Relaxed structures from a DFT study of the asymmetric 48.6° grain boundary (2 -5 0)/(-14 -1 8) (Σ87) in fluorite CoSi2

They can include metastable forms and reference structures, such as a clean host or a free molecule. Learned potentials proposed many of the starting structures, and made any amorphous part.

A form of the boundary (195 Co and 390 Si atoms), relaxed in r2SCAN:
585
Lattice="15.9466 0 0.0145 7.9733 14.3125 0.0041 -0.9541 0.308 32.5017" pbc="T T T"
Co 0 0 0
Co 10.65 0.031 0.104
Si 3.974 4.228 0.218
Si 14.592 4.176 0.205
Si 17.247 4.201 0.183
Si 6.664 4.221 0.252
Si 9.321 4.217 0.266
Si 11.954 4.197 0.266
Co 5.335 8.38 0.506
Co 10.643 8.38 0.507
Co 15.925 8.384 0.511
Si 17.312 12.529 0.705
Si 11.963 12.568 0.729
Si 14.582 12.552 0.676
Si 9.318 12.583 0.753
Si 19.948 12.598 0.833
Co 2.608 2.439 0.871
Si 22.605 12.614 0.858
Co 8.001 2.495 1.025
Co 13.266 2.452 1.017
Si 11.946 6.632 1.245
Si 3.975 6.679 1.234
Si 6.687 6.679 1.239
Si 14.592 6.66 1.225
Si 17.282 6.679 1.239
Si 9.313 6.648 1.259
Co 13.289 10.83 1.489
Co 18.613 10.818 1.46
Si 3.944 0.713 1.59
Si 6.681 0.703 1.575
Co 7.981 10.86 1.551
Si 1.318 0.729 1.719
Si 14.616 0.739 1.743
Si 9.324 0.774 1.808
Si 11.931 0.765 1.858
Co 15.91 4.933 1.924
Co 10.631 4.9 2.041
Co 5.347 4.977 1.986
Si 9.316 9.119 2.24
Si 11.971 9.102 2.222
Si 17.271 9.114 2.236
Si 6.642 9.121 2.281
Si 14.621 9.103 2.26
Si 19.956 9.122 2.251
Co 15.964 13.278 2.347
Si 4 3.209 2.503
Co 10.657 13.315 2.512
Si 17.218 3.181 2.586
Co 21.24 13.367 2.603
Si 6.671 3.245 2.705
Si 14.606 3.203 2.721
Si 9.293 3.191 2.802
Si 11.96 3.175 2.793
Co 7.995 7.374 3.017
Co 13.263 7.361 2.973
Co 18.623 7.426 3.03
Co 5.319 1.477 3.224
Si 14.672 11.537 3.163
Si 17.276 11.548 3.167
Si 9.294 11.625 3.248
Si 12.034 11.616 3.228
Si 19.925 11.565 3.207
Si 6.64 11.602 3.274
Co 15.919 1.47 3.512
Si 17.216 5.716 3.628
Co 10.603 1.479 3.695
Si 14.6 5.629 3.69
Si 6.674 5.653 3.749
Si 4.068 5.762 3.697
Si 9.308 5.613 3.769
Si 11.966 5.619 3.779
Si 14.526 14.044 3.857
Co 15.974 9.839 4.037
Co 10.681 9.884 3.957
Co 21.225 9.858 4.044
Si 17.229 13.96 4.127
Si 12.024 14.082 4.148
Co 2.669 4.014 4.161
Si 9.379 14.143 4.175
Si 22.526 14.126 4.282
Si 19.927 14.069 4.365
Co 13.322 3.886 4.522
Co 7.95 3.855 4.587
Si 6.648 8.135 4.725
Si 11.951 8.078 4.705
Si 14.626 8.067 4.672
Si 9.338 8.168 4.688
Si 3.974 2.287 4.782
Si 17.305 8.123 4.775
Si 19.931 8.111 4.854
Co 18.589 12.254 4.899
Si 1.419 2.271 5.03
Co 13.516 12.382 5.023
Co 7.943 12.473 5.035
Si 6.517 2.076 5.067
Si 9.036 1.887 5.298
Si 14.675 2.188 5.304
Si 11.964 2.215 5.381
Co 15.906 6.337 5.45
Co 5.408 6.35 5.605
Co 10.657 6.319 5.59
Si 12.108 10.58 5.563
Si 9.283 10.674 5.594
Si 6.577 10.692 5.709
Co 15.565 14.363 5.736
Si 14.715 10.525 5.812
Si 17.324 10.48 5.842
Si 4.011 4.565 5.905
Si 19.9 10.538 5.874
Co 2.956 0.755 5.976
Si 17.353 4.658 5.951
Si 6.523 4.425 6.149
Si 14.702 4.546 6.249
Si 12.011 4.543 6.308
Si 9.161 4.773 6.303
Co 7.941 9 6.398
Si 17.062 12.885 6.42
Co 13.154 0.606 6.462
Co 13.331 8.687 6.468
Si 12.043 13.128 6.537
Si 9.458 13.328 6.467
Co 18.599 8.765 6.677
Si 19.761 12.96 6.672
Si 22.48 13.073 6.672
Co 4.926 2.571 6.79
Co 16.257 2.917 7.002
Si 17.421 6.897 6.994
Si 9.17 7.166 6.961
Si 14.523 12.795 7.08
Si 14.59 6.888 7.238
Co 10.678 11.454 7.158
Si 4.041 6.979 7.302
Si 6.592 7.232 7.332
Si 6.875 1.2 7.409
Si 12.023 6.895 7.375
Si 15.383 0.939 7.489
Si 2.558 2.732 7.467
Si 9.423 2.734 7.498
Co 21.237 11.476 7.582
Co 2.886 5.079 7.691
Co 16.133 11.19 7.727
Co 11.675 2.643 7.81
Si 11.836 9.666 7.808
Co 1.582 0.747 8.05
Si 14.773 9.304 8.029
Si 6.549 9.614 8.013
Co 5.49 4.936 8.065
Co 13.359 5.04 8.145
Si 9.03 10.38 8.21
Si 3.958 0.684 8.323
Si 11.819 0.439 8.454
Si 18.02 12.693 8.515
Co 18.685 10.565 8.633
Si 13.657 2.194 8.676
Si 15.385 4.136 8.739
Co 8.441 8.287 8.735
Si 10.257 13.005 8.713
Co 12.539 12.729 8.783
Co 21.991 14.162 8.847
Si 5.696 2.702 8.886
Si 7.565 4.39 8.868
Co 7.921 2.144 9.13
Si 19.06 8.39 9.058
Si 9.277 6.189 9.219
Si 17.147 6.188 9.16
Co 17.505 3.955 9.327
Si 10.749 8.241 9.303
Co 5.551 8.025 9.392
Si 20.701 10.23 9.472
Si 6.646 12.077 9.496
Si 14.769 12.277 9.467
Co 11.471 6.133 9.558
Si 12.966 10.56 9.608
Si 10.195 1.944 9.735
Si 8.255 14.124 9.706
Si 3.846 4.07 9.83
Si 16.367 14.348 9.791
Si 11.801 3.881 9.853
Si 2.148 1.861 9.971
Co 15.142 10.086 9.984
Co 8.847 11.869 10.036
Si 5.762 5.819 10.192
Si 13.634 5.856 10.23
Co 18.544 14.025 10.191
Si 15.542 7.892 10.34
Co 4.373 1.77 10.407
Co 14.029 3.567 10.413
Si 17.35 9.848 10.409
Si 7.482 7.671 10.6
Si 9.236 9.699 10.632
Si 19.031 11.772 10.649
Si 11.098 11.804 10.713
Co 7.94 5.481 10.849
Co 17.779 7.558 10.773
Si 20.768 13.684 10.794
Si 12.824 13.834 10.816
Si 14.505 1.324 10.923
Si 6.59 1.44 11.004
Si 16.271 3.312 11.135
Co 11.504 9.562 11.072
Si 8.374 3.286 11.169
Si 18.09 5.28 11.292
Co 21.257 11.458 11.254
Si 10.211 5.336 11.368
Si 4.028 7.345 11.372
Co 15.04 13.529 11.376
Si 11.947 7.33 11.486
Co 0.745 1.069 11.553
Si 5.758 9.25 11.634
Co 10.593 3.101 11.657
Si 13.749 9.313 11.672
Co 4.355 5.122 11.827
Si 7.514 11.223 11.86
Si 15.504 11.304 11.871
Co 14.21 7.069 11.97
Si 9.264 13.191 11.985
Si 17.266 13.26 11.996
Si 3.036 0.913 12.136
Si 11.044 0.889 12.117
Si 4.819 2.912 12.341
Si 12.794 2.862 12.253
Co 7.933 8.996 12.32
Si 14.559 4.807 12.388
Co 17.731 11.039 12.359
Si 6.56 4.823 12.527
Co 11.499 13.022 12.54
Si 16.422 6.838 12.591
Co 13.254 0.628 12.661
Si 8.417 6.765 12.73
Si 18.141 8.796 12.723
Co 7.036 2.614 12.898
Si 10.185 8.801 12.86
Co 16.766 4.582 12.982
Si 11.937 10.785 13.007
Si 19.914 10.762 12.988
Si 21.688 12.724 13.126
Si 13.714 12.759 13.12
Co 10.642 6.584 13.227
Si 7.508 0.405 13.307
Si 15.442 0.371 13.337
Co 4.41 8.532 13.305
Si 1.271 2.359 13.424
Si 9.275 2.376 13.437
Si 11.055 4.333 13.588
Si 3.049 4.366 13.603
Co 14.152 10.532 13.561
Co 7.962 12.48 13.713
Si 4.829 6.313 13.77
Si 12.865 6.33 13.751
Co 9.73 0.167 13.864
Si 14.613 8.298 13.916
Co 3.485 2.144 14.023
Si 6.595 8.275 14.022
Co 13.272 4.086 14.138
Si 16.39 10.286 14.097
Si 8.394 10.264 14.171
Si 10.181 12.257 14.295
Si 18.157 12.256 14.28
Co 7.039 6.059 14.403
Si 11.936 14.231 14.448
Si 19.915 14.209 14.424
Co 16.834 8.061 14.48
Si 5.703 1.875 14.616
Si 13.697 1.865 14.571
Si 15.475 3.843 14.745
Co 10.614 10.04 14.734
Si 7.502 3.845 14.792
Si 17.254 5.832 14.877
Co 20.367 11.994 14.86
Si 9.283 5.823 14.956
Co 14.156 13.973 15.021
Si 11.058 7.809 15.126
Si 19.041 7.807 15.078
Co 15.914 1.633 15.176
Co 9.728 3.604 15.32
Si 12.83 9.778 15.283
Si 20.799 9.762 15.251
Si 6.63 11.738 15.443
Si 14.603 11.758 15.447
Co 3.51 5.586 15.512
Co 13.287 7.553 15.649
Si 8.398 13.723 15.603
Si 16.374 13.727 15.586
Si 2.179 1.385 15.755
Si 10.171 1.389 15.757
Si 11.944 3.346 15.88
Si 3.954 3.365 15.92
Co 7.056 9.521 15.893
Si 13.714 5.326 16.039
Co 16.829 11.514 15.995
Si 5.716 5.323 16.127
Si 15.504 7.316 16.212
Co 10.611 13.488 16.188
Co 12.385 1.125 16.315
Si 7.491 7.298 16.29
Si 17.279 9.29 16.375
Co 6.166 3.099 16.507
Si 9.282 9.288 16.464
Co 15.939 5.093 16.609
Si 19.041 11.249 16.582
Si 11.051 11.267 16.622
Si 12.825 13.225 16.745
Si 20.816 13.228 16.747
Si 6.621 0.886 16.916
Si 14.597 0.891 16.899
Co 9.708 7.061 16.853
Co 19.485 9.028 16.99
Si 8.392 2.855 17.056
Si 16.366 2.876 17.06
Si 10.166 4.836 17.22
Co 13.268 11.009 17.182
Si 2.196 4.851 17.252
Co 7.082 12.98 17.327
Si 3.954 6.806 17.424
Si 11.938 6.805 17.377
Co 8.839 0.641 17.482
Si 13.712 8.79 17.546
Co 2.628 2.619 17.642
Si 5.741 8.781 17.625
Si 15.493 10.769 17.711
Co 12.382 4.574 17.769
Si 7.521 10.77 17.758
Si 9.298 12.748 17.932
Si 17.292 12.738 17.887
Co 6.162 6.553 18.022
Si 3.08 0.405 18.079
Si 11.06 0.382 18.055
Co 15.956 8.555 18.1
Si 4.839 2.357 18.223
Si 12.814 2.356 18.208
Si 14.601 4.349 18.331
Si 6.606 4.328 18.406
Co 9.723 10.527 18.365
Si 16.4 6.339 18.481
Co 19.51 12.469 18.479
Si 8.382 6.316 18.586
Co 13.266 14.447 18.639
Si 18.166 8.3 18.732
Co 15.033 2.134 18.79
Si 10.13 8.284 18.752
Co 8.843 4.082 18.942
Si 19.946 10.247 18.899
Si 11.941 10.281 18.915
Si 13.721 12.237 19.065
Si 21.724 12.254 19.078
Co 18.586 6.081 19.198
Si 7.554 14.242 19.165
Si 15.488 14.208 19.196
Co 12.354 8.03 19.276
Si 1.308 1.89 19.376
Si 9.282 1.855 19.383
Si 11.058 3.828 19.496
Si 3.081 3.851 19.515
Co 6.229 10.032 19.52
Si 12.81 5.813 19.643
Co 15.959 11.999 19.605
Si 4.854 5.818 19.78
Si 14.578 7.849 19.772
Co 9.742 13.986 19.842
Si 6.573 7.775 19.911
Co 11.497 1.591 19.962
Si 16.435 9.79 19.976
Co 5.264 3.575 20.144
Si 8.436 9.806 20.115
Co 15.063 5.617 20.183
Si 18.177 11.701 20.162
Si 10.201 11.751 20.249
Si 11.952 13.724 20.386
Si 19.96 13.701 20.367
Si 5.729 1.353 20.507
Si 13.731 1.423 20.518
Co 8.785 7.545 20.533
Si 7.491 3.31 20.632
Si 15.481 3.391 20.642
Co 18.64 9.491 20.676
Si 9.246 5.3 20.83
Co 12.403 11.513 20.845
Si 17.238 5.364 20.869
Co 22.25 13.544 20.949
Si 11.048 7.283 21.016
Co 7.955 1.084 21.127
Si 18.968 7.269 21.131
Si 12.784 9.277 21.135
Co 1.738 3.155 21.249
Si 4.906 9.333 21.211
Si 14.621 11.327 21.334
Co 11.491 5.051 21.43
Si 6.724 11.302 21.367
Si 16.406 13.174 21.498
Si 8.49 13.29 21.58
Si 10.171 0.779 21.687
Si 2.227 0.93 21.708
Co 5.216 7.056 21.73
Co 15.055 9.133 21.653
Si 11.898 2.81 21.789
Si 3.964 2.841 21.853
Si 13.76 4.914 21.871
Si 15.513 6.942 21.902
Si 5.645 4.766 22.093
Co 8.966 11.047 22.089
Co 18.622 12.844 22.095
Si 7.453 6.722 22.163
Co 4.451 0.589 22.312
Si 9.362 8.757 22.273
Si 17.234 8.794 22.311
Co 14.148 2.744 22.467
Co 7.853 4.527 22.519
Si 20.848 12.752 22.532
Si 11.194 10.732 22.65
Si 6.629 0.265 22.711
Si 19.149 10.543 22.672
Si 14.741 0.49 22.796
Si 12.8 12.67 22.768
Si 10.029 4.053 22.894
Co 11.524 8.48 22.945
Si 8.227 2.336 23.035
Si 16.349 2.537 23.007
Si 2.295 4.383 23.031
Co 17.444 6.589 23.111
Si 12.246 6.373 23.2
Co 5.49 10.658 23.175
Si 5.849 8.426 23.342
Si 13.719 8.424 23.284
Si 3.935 6.223 23.445
Co 15.074 12.47 23.373
Si 15.43 10.223 23.635
Si 17.299 11.912 23.617
Co 1.004 0.451 23.655
Co 10.457 1.884 23.719
Si 12.738 1.608 23.789
Co 14.554 6.327 23.768
Si 7.611 10.477 23.764
Si 9.339 12.419 23.827
Co 4.31 4.048 23.87
Si 4.975 1.921 23.988
Si 11.176 14.175 24.049
Si 19.037 13.93 24.18
Si 13.966 4.233 24.293
Co 9.637 9.573 24.357
Co 17.505 9.677 24.438
Si 16.446 5 24.489
Si 8.222 5.31 24.474
Co 21.413 13.866 24.453
Si 11.159 4.948 24.694
Co 11.321 11.971 24.692
Co 6.862 3.423 24.775
Co 20.109 9.534 24.812
Co 1.758 3.137 24.921
Si 13.573 11.879 25.004
Si 20.437 11.882 25.036
Si 7.612 13.674 25.013
Si 10.973 7.718 25.127
Si 16.12 13.414 25.094
Si 16.403 7.382 25.17
Si 18.954 7.635 25.201
Co 12.317 3.159 25.345
Si 8.405 7.725 25.265
Si 8.472 1.818 25.423
Si 13.825 7.447 25.542
Si 5.574 7.717 25.509
Co 6.738 11.697 25.501
Co 18.069 12.042 25.712
Si 0.515 1.541 25.83
Si 3.235 1.653 25.831
Co 4.396 5.849 25.825
Si 13.538 1.285 26.035
Si 10.952 1.486 25.965
Co 9.664 5.926 26.035
Co 9.841 14.008 26.041
Si 5.933 1.729 26.082
Co 15.055 5.614 26.105
Si 13.835 9.84 26.2
Si 10.985 10.071 26.195
Si 8.293 10.068 26.254
Si 16.472 10.189 26.354
Co 20.039 13.859 26.526
Si 3.095 4.075 26.629
Si 5.642 9.955 26.552
Si 18.985 10.048 26.598
Si 5.671 4.133 26.661
Si 8.28 4.089 26.691
Si 16.418 3.921 26.794
Co 15.403 14.563 26.77
Si 13.712 3.939 26.909
Si 10.887 4.033 26.94
Co 12.338 8.295 26.913
Co 17.587 8.264 26.898
Co 7.089 8.276 27.053
Si 11.032 12.399 27.121
Si 8.32 12.425 27.199
Si 13.96 12.727 27.204
Si 16.478 12.537 27.436
Co 15.052 2.141 27.468
Co 9.479 2.231 27.48
Si 21.576 12.343 27.472
Co 4.406 2.359 27.603
Si 3.064 6.503 27.648
Si 5.691 6.49 27.728
Si 19.021 12.327 27.721
Si 13.658 6.446 27.815
Si 8.369 6.547 27.831
Si 11.044 6.536 27.797
Si 16.348 6.478 27.777
Co 15.045 10.759 27.916
Co 9.673 10.727 27.981
Si 3.068 0.545 28.138
Si 0.469 0.488 28.22
Si 13.617 0.471 28.327
Co 20.327 10.599 28.341
Si 10.971 0.532 28.355
Si 5.766 0.653 28.376
Co 12.314 4.729 28.545
Co 1.77 4.755 28.458
Co 7.021 4.774 28.466
Si 8.47 0.57 28.646
Si 11.029 8.995 28.724
Si 13.687 9 28.733
Si 18.927 8.852 28.805
Si 8.395 8.985 28.813
Si 16.322 8.96 28.753
Co 12.392 13.135 28.807
Si 5.779 8.898 28.874
Co 7.076 13.144 28.991
Si 16.355 3.012 29.229
Si 3.071 3.049 29.295
Si 10.961 2.998 29.275
Si 13.701 2.989 29.254
Si 5.719 3.066 29.336
Si 8.323 3.076 29.34
Co 17.677 13.137 29.279
Co 4.372 7.187 29.473
Co 15 7.239 29.485
Co 9.733 7.252 29.529
Si 11.035 11.438 29.709
Si 13.702 11.423 29.701
Si 8.389 11.41 29.781
Si 16.325 11.368 29.797
Co 1.755 1.246 29.9
Si 5.777 11.433 29.917
Co 12.338 1.298 29.991
Si 18.995 11.404 30
Co 7.031 1.336 30.155
Si 8.375 5.511 30.242
Si 16.354 5.492 30.222
Si 3.04 5.492 30.251
Si 5.724 5.499 30.267
Si 11.025 5.512 30.281
Si 13.679 5.495 30.262
Co 17.648 9.636 30.516
Co 12.364 9.714 30.461
Co 7.085 9.681 30.579
Si 11.064 13.848 30.644
Si 13.672 13.84 30.695
Si 8.379 13.875 30.76
Si 21.677 13.884 30.783
Si 16.314 13.911 30.928
Si 19.052 13.901 30.913
Co 4.383 3.795 31.043
Co 9.706 3.783 31.014
Co 15.015 3.753 30.951
Si 13.683 7.966 31.243
Si 5.714 7.935 31.263
Si 16.309 7.934 31.263
Si 19.02 7.934 31.269
Si 8.403 7.953 31.278
Si 11.049 7.981 31.257
Co 14.994 12.119 31.478
Co 9.729 12.162 31.486
Si 0.391 1.999 31.645
Co 20.388 12.174 31.631
Si 3.047 2.015 31.67
Si 13.677 2.031 31.75
Si 11.032 2.045 31.774
Si 5.683 2.084 31.797
Si 8.413 2.061 31.827
Co 7.07 6.229 31.992
Co 12.352 6.234 31.995
Co 17.661 6.234 31.996
Si 11.042 10.416 32.236
Si 13.674 10.397 32.237
Si 5.748 10.412 32.32
Si 8.403 10.438 32.297
Si 16.331 10.392 32.251
Si 19.021 10.385 32.284
Co 12.345 14.582 32.399
